Relaxed structures from a DFT study of C2H2 adsorbed on bare anatase TiO2(101)

They can include metastable forms and reference structures, such as a clean host or a free molecule. Learned potentials proposed many of the starting structures, and made any amorphous part.

A slab (C2H2O96Ti48), relaxed in r2SCAN+rVV10 with the first 36 atoms held:
148
Lattice="11.3252 0 0 0 10.2475 0 0 0 34" pbc="T T F"
O 3.773 1.525 5
O 7.548 1.525 5
O 11.323 1.525 5
O 1.885 6.649 5
O 5.661 6.649 5
O 9.436 6.649 5
O 1.886 3.627 5.66
O 5.661 3.627 5.66
O 9.436 3.627 5.66
O 3.773 8.751 5.66
O 7.548 8.751 5.66
O 11.323 8.751 5.66
Ti 3.774 3.12 5.878
Ti 7.549 3.12 5.878
Ti 11.324 3.12 5.878
Ti 1.886 8.243 5.878
Ti 5.661 8.243 5.878
Ti 9.436 8.243 5.878
Ti 3.773 0.345 6.408
Ti 7.548 0.345 6.408
Ti 11.323 0.345 6.408
O 3.773 5.083 6.402
O 7.548 5.083 6.402
O 11.323 5.083 6.402
Ti 1.885 5.469 6.408
Ti 5.66 5.469 6.408
Ti 9.435 5.469 6.408
O 1.886 10.207 6.402
O 5.661 10.207 6.402
O 9.436 10.207 6.402
O 3.773 2.171 7.378
O 7.549 2.171 7.378
O 11.324 2.171 7.378
O 1.886 7.295 7.378
O 5.661 7.295 7.378
O 9.436 7.295 7.378
O 7.548 10.165 8.45
O 1.885 5.037 8.456
O 5.66 5.039 8.451
O 9.436 5.039 8.451
O 3.773 10.165 8.451
O 11.323 10.165 8.45
Ti 3.773 1.67 9.321
Ti 7.548 1.671 9.32
Ti 11.324 1.671 9.32
Ti 1.886 6.785 9.321
Ti 5.66 6.793 9.322
Ti 9.435 6.792 9.321
O 1.885 2.07 9.372
O 5.66 2.071 9.37
O 9.436 2.071 9.37
O 3.772 7.191 9.372
O 7.548 7.192 9.37
O 11.324 7.191 9.371
O 3.772 3.564 9.948
O 7.548 3.565 9.947
O 11.324 3.564 9.948
O 1.885 8.688 9.939
O 5.66 8.688 9.94
O 9.436 8.688 9.939
Ti 1.886 3.947 10.005
Ti 5.66 3.951 9.992
Ti 9.436 3.951 9.992
Ti 0 9.072 9.987
Ti 3.771 9.073 9.989
Ti 7.548 9.074 9.987
O 0 0.61 10.844
O 3.77 0.611 10.845
O 7.548 0.609 10.842
O 1.885 5.728 10.849
O 5.661 5.732 10.844
O 9.434 5.732 10.844
O 1.886 3.517 11.979
O 5.655 3.528 11.962
O 9.44 3.527 11.962
O 3.771 8.653 11.955
O 7.547 8.653 11.956
O 11.324 8.653 11.953
Ti -0.001 0.193 12.805
Ti 3.771 0.191 12.81
Ti 7.547 0.189 12.809
Ti 1.886 5.295 12.815
Ti 5.66 5.311 12.815
Ti 9.433 5.31 12.814
O 1.885 0.576 12.868
O 5.659 0.578 12.858
O 9.436 0.576 12.859
O 3.771 5.693 12.861
O 7.547 5.695 12.86
O 11.324 5.693 12.86
O 7.548 2.07 13.427
O 1.885 7.189 13.43
O 5.66 7.192 13.428
O 9.434 7.192 13.427
O 3.772 2.063 13.461
O 11.323 2.063 13.455
Ti 1.885 2.46 13.531
Ti 5.661 2.47 13.486
Ti 9.434 2.469 13.488
Ti 0.001 7.586 13.469
Ti 3.769 7.589 13.476
Ti 7.547 7.594 13.479
O 3.772 9.345 14.344
O 7.546 9.347 14.345
O 11.324 9.343 14.342
O 1.885 4.223 14.364
O 5.659 4.228 14.354
O 9.434 4.226 14.354
O 5.689 1.983 15.43
O 9.417 1.98 15.432
O 3.774 7.101 15.421
O 7.546 7.096 15.428
O 11.317 7.098 15.417
O 1.877 1.969 15.484
Ti 1.885 3.801 16.4
Ti 5.657 3.808 16.398
Ti 9.436 3.807 16.397
O 3.773 4.199 16.394
O 7.547 4.197 16.399
O 11.321 4.201 16.394
Ti 3.77 8.944 16.375
Ti 7.547 8.925 16.391
Ti 11.32 8.945 16.354
O 1.882 9.337 16.384
O 5.664 9.317 16.379
O 9.432 9.318 16.372
Ti 5.668 1.028 16.924
Ti 9.427 1.029 16.931
Ti 3.77 6.162 16.924
Ti 7.547 6.152 16.929
Ti 11.323 6.158 16.919
Ti 1.883 1.026 17.032
O 3.791 0.539 17.113
O 11.305 0.526 17.134
O 7.549 0.514 17.168
O 1.883 5.66 17.151
O 5.658 5.652 17.156
O 9.436 5.653 17.154
O 5.649 2.628 17.806
O 9.438 2.63 17.806
O 1.887 2.672 17.837
O 0.013 7.767 17.79
O 3.759 7.767 17.792
O 7.55 7.753 17.803
H 1.276 8.878 19.173
C 1.723 9.807 19.459
C 2.22 0.606 19.783
H 2.657 1.53 20.078

A slab (C2H2O96Ti48), relaxed in r2SCAN+rVV10 with the first 36 atoms held:
148
Lattice="11.3252 0 0 0 10.2475 0 0 0 34" pbc="T T F"
O 3.773 1.525 5
O 7.548 1.525 5
O 11.323 1.525 5
O 1.885 6.649 5
O 5.661 6.649 5
O 9.436 6.649 5
O 1.886 3.627 5.66
O 5.661 3.627 5.66
O 9.436 3.627 5.66
O 3.773 8.751 5.66
O 7.548 8.751 5.66
O 11.323 8.751 5.66
Ti 3.774 3.12 5.878
Ti 7.549 3.12 5.878
Ti 11.324 3.12 5.878
Ti 1.886 8.243 5.878
Ti 5.661 8.243 5.878
Ti 9.436 8.243 5.878
Ti 3.773 0.345 6.408
Ti 7.548 0.345 6.408
Ti 11.323 0.345 6.408
O 3.773 5.083 6.402
O 7.548 5.083 6.402
O 11.323 5.083 6.402
Ti 1.885 5.469 6.408
Ti 5.66 5.469 6.408
Ti 9.435 5.469 6.408
O 1.886 10.207 6.402
O 5.661 10.207 6.402
O 9.436 10.207 6.402
O 3.773 2.171 7.378
O 7.549 2.171 7.378
O 11.324 2.171 7.378
O 1.886 7.295 7.378
O 5.661 7.295 7.378
O 9.436 7.295 7.378
O 9.436 5.043 8.446
O 1.886 5.044 8.451
O 5.661 5.044 8.451
O 0.001 10.162 8.45
O 3.773 10.156 8.464
O 7.545 10.162 8.45
Ti 0 1.67 9.32
Ti 3.773 1.654 9.317
Ti 7.547 1.67 9.32
Ti 1.888 6.796 9.322
Ti 5.659 6.796 9.322
Ti 9.436 6.796 9.319
O 1.888 2.066 9.373
O 5.659 2.066 9.373
O 9.436 2.068 9.367
O 0 7.195 9.37
O 3.773 7.196 9.373
O 7.547 7.195 9.37
O 0 3.566 9.935
O 3.773 3.564 9.933
O 7.547 3.565 9.935
O 9.436 8.688 9.949
Ti 1.891 3.949 9.987
Ti 5.656 3.949 9.987
Ti 9.436 3.949 9.982
O 1.888 8.688 9.955
O 5.659 8.688 9.956
Ti -0.001 9.075 9.991
Ti 3.773 9.068 10.028
Ti 7.547 9.075 9.991
O 7.551 0.609 10.841
O 11.321 0.609 10.841
O 1.898 5.738 10.848
O 5.649 5.738 10.848
O 9.436 5.732 10.838
O 3.773 0.604 10.852
O 1.891 3.536 11.949
O 5.656 3.536 11.949
O 9.436 3.53 11.945
O 3.773 8.641 12.017
O 0.012 8.652 11.96
O 7.535 8.652 11.96
Ti 3.773 0.165 12.81
Ti 7.549 0.19 12.81
Ti 11.323 0.19 12.811
Ti 1.889 5.323 12.809
Ti 5.658 5.323 12.809
Ti 9.436 5.315 12.801
O 1.888 0.572 12.855
O 5.659 0.572 12.855
O 9.436 0.569 12.856
O 0.003 5.703 12.857
O 3.773 5.715 12.901
O 7.544 5.703 12.857
O 3.773 2.072 13.43
O 7.549 2.071 13.414
O 11.323 2.072 13.414
O 9.436 7.199 13.404
Ti 1.893 2.464 13.461
Ti 5.654 2.463 13.461
Ti 9.436 2.471 13.468
O 1.887 7.188 13.489
O 5.66 7.188 13.489
Ti 7.551 7.596 13.485
Ti 11.321 7.596 13.485
Ti 3.773 7.579 13.61
O 1.892 4.217 14.337
O 5.655 4.217 14.337
O 9.436 4.22 14.332
O -0.001 9.354 14.351
O 3.773 9.391 14.392
O 7.548 9.354 14.35
O 1.859 1.973 15.408
O 5.689 1.973 15.408
O 9.436 1.962 15.421
O 7.61 7.107 15.423
O 11.263 7.107 15.423
O 3.773 7.19 15.572
O 7.573 4.173 16.342
O 11.299 4.173 16.342
Ti 1.82 3.792 16.351
Ti 5.726 3.793 16.351
Ti 9.436 3.772 16.382
O 3.773 4.174 16.413
Ti 0.001 8.931 16.39
Ti 3.774 8.948 16.366
Ti 7.546 8.931 16.389
O 1.876 9.332 16.393
O 5.671 9.333 16.392
O 9.436 9.312 16.394
Ti 1.884 1.035 16.915
Ti 5.663 1.036 16.915
Ti 9.436 1.012 16.925
Ti 7.574 6.154 16.917
Ti 11.298 6.154 16.917
Ti 3.773 5.928 17.045
O 3.774 0.595 17.105
O 1.835 5.639 17.053
O 5.711 5.64 17.052
O 7.556 0.518 17.158
O 11.317 0.518 17.158
O 9.436 5.616 17.178
O 1.84 2.641 17.78
O 5.707 2.641 17.78
O 9.436 2.617 17.799
O 0.014 7.743 17.799
O 7.533 7.743 17.799
O 3.775 8.082 18.001
C 3.774 6.093 19.108
C 3.778 7.42 19.198
H 3.775 5.435 19.967
H 3.783 8.081 20.065

A slab (C2H2O96Ti48), relaxed in r2SCAN+rVV10 with the first 36 atoms held:
148
Lattice="11.3252 0 0 0 10.2475 0 0 0 34" pbc="T T F"
O 3.773 1.525 5
O 7.548 1.525 5
O 11.323 1.525 5
O 1.885 6.649 5
O 5.661 6.649 5
O 9.436 6.649 5
O 1.886 3.627 5.66
O 5.661 3.627 5.66
O 9.436 3.627 5.66
O 3.773 8.751 5.66
O 7.548 8.751 5.66
O 11.323 8.751 5.66
Ti 3.774 3.12 5.878
Ti 7.549 3.12 5.878
Ti 11.324 3.12 5.878
Ti 1.886 8.243 5.878
Ti 5.661 8.243 5.878
Ti 9.436 8.243 5.878
Ti 3.773 0.345 6.408
Ti 7.548 0.345 6.408
Ti 11.323 0.345 6.408
O 3.773 5.083 6.402
O 7.548 5.083 6.402
O 11.323 5.083 6.402
Ti 1.885 5.469 6.408
Ti 5.66 5.469 6.408
Ti 9.435 5.469 6.408
O 1.886 10.207 6.402
O 5.661 10.207 6.402
O 9.436 10.207 6.402
O 3.773 2.171 7.378
O 7.549 2.171 7.378
O 11.324 2.171 7.378
O 1.886 7.295 7.378
O 5.661 7.295 7.378
O 9.436 7.295 7.378
O 1.886 5.047 8.441
O 5.66 5.044 8.446
O 9.432 5.047 8.447
O 3.773 10.159 8.456
O 7.551 10.159 8.457
O 11.322 10.154 8.473
Ti 11.317 1.635 9.32
Ti 3.774 1.667 9.322
Ti 7.548 1.666 9.323
Ti 1.884 6.808 9.305
Ti 5.663 6.801 9.318
Ti 9.438 6.799 9.319
O 1.882 2.061 9.364
O 5.66 2.066 9.369
O 9.435 2.061 9.373
O 0 7.199 9.377
O 3.772 7.199 9.372
O 7.55 7.2 9.371
O 3.771 3.564 9.926
O 7.548 3.564 9.934
O 11.32 3.566 9.914
Ti 1.874 3.931 9.963
Ti 5.66 3.95 9.979
Ti 9.442 3.946 9.98
O 1.886 8.687 9.964
O 5.661 8.689 9.959
O 9.438 8.687 9.968
Ti 3.774 9.08 10.003
Ti 7.551 9.078 10.004
Ti 11.323 9.066 10.062
O 3.767 0.614 10.849
O 7.543 0.611 10.85
O 1.877 5.734 10.831
O 5.666 5.735 10.834
O 9.446 5.737 10.841
O 11.322 0.608 10.865
O 1.867 3.52 11.922
O 5.65 3.537 11.948
O 9.449 3.534 11.938
O 0.002 8.644 12.025
O 3.771 8.662 11.977
O 7.557 8.659 11.98
Ti 1.884 5.358 12.739
Ti 11.314 0.139 12.841
Ti 3.769 0.199 12.828
Ti 7.543 0.194 12.826
Ti 5.665 5.332 12.795
Ti 9.438 5.33 12.794
O 3.776 5.736 12.831
O 7.549 5.723 12.845
O 1.876 0.572 12.875
O 5.655 0.578 12.868
O 9.434 0.57 12.869
O 0.003 5.703 12.9
O 3.766 2.074 13.436
O 7.542 2.078 13.415
O 11.321 2.079 13.441
Ti 1.868 2.465 13.438
O 5.666 7.206 13.439
Ti 5.658 2.484 13.471
Ti 9.441 2.471 13.458
O 1.888 7.187 13.488
O 9.439 7.189 13.48
Ti 3.778 7.605 13.499
Ti 7.551 7.603 13.507
Ti 11.32 7.565 13.665
O 1.959 4.23 14.268
O 5.659 4.241 14.33
O 9.391 4.226 14.314
O 3.751 9.378 14.371
O 7.54 9.366 14.374
O 11.311 9.362 14.413
O 5.657 1.998 15.429
O 9.421 1.986 15.404
O 3.844 7.159 15.441
O 1.862 2.045 15.474
O 7.536 7.125 15.455
O 11.306 7.125 15.563
Ti 1.863 3.986 16.193
O 11.32 4.274 16.199
Ti 9.432 3.847 16.332
O 7.545 4.229 16.345
Ti 5.658 3.831 16.375
O 3.794 4.235 16.351
Ti 3.753 8.985 16.415
Ti 7.537 8.956 16.42
O 1.854 9.401 16.435
O 5.63 9.364 16.433
Ti 11.291 8.867 16.455
O 9.425 9.322 16.453
Ti 1.815 1.063 16.931
Ti 5.647 1.069 16.936
Ti 9.43 1.07 16.919
Ti 3.814 6.195 16.926
O 1.931 5.732 17.012
Ti 7.548 6.171 16.954
O 3.725 0.608 17.177
O 7.536 0.563 17.15
O 11.297 0.574 17.174
O 9.411 5.647 17.19
O 5.674 5.66 17.19
Ti 11.318 6.069 17.262
O 5.648 2.669 17.805
O 9.459 2.684 17.761
O 3.744 7.796 17.811
O 7.525 7.78 17.824
O 0 7.768 17.925
C 1.708 2.944 18.118
H 2.473 2.389 18.697
O 0.278 4.795 18.775
C 0.984 3.744 19.008
H 1.048 3.503 20.076
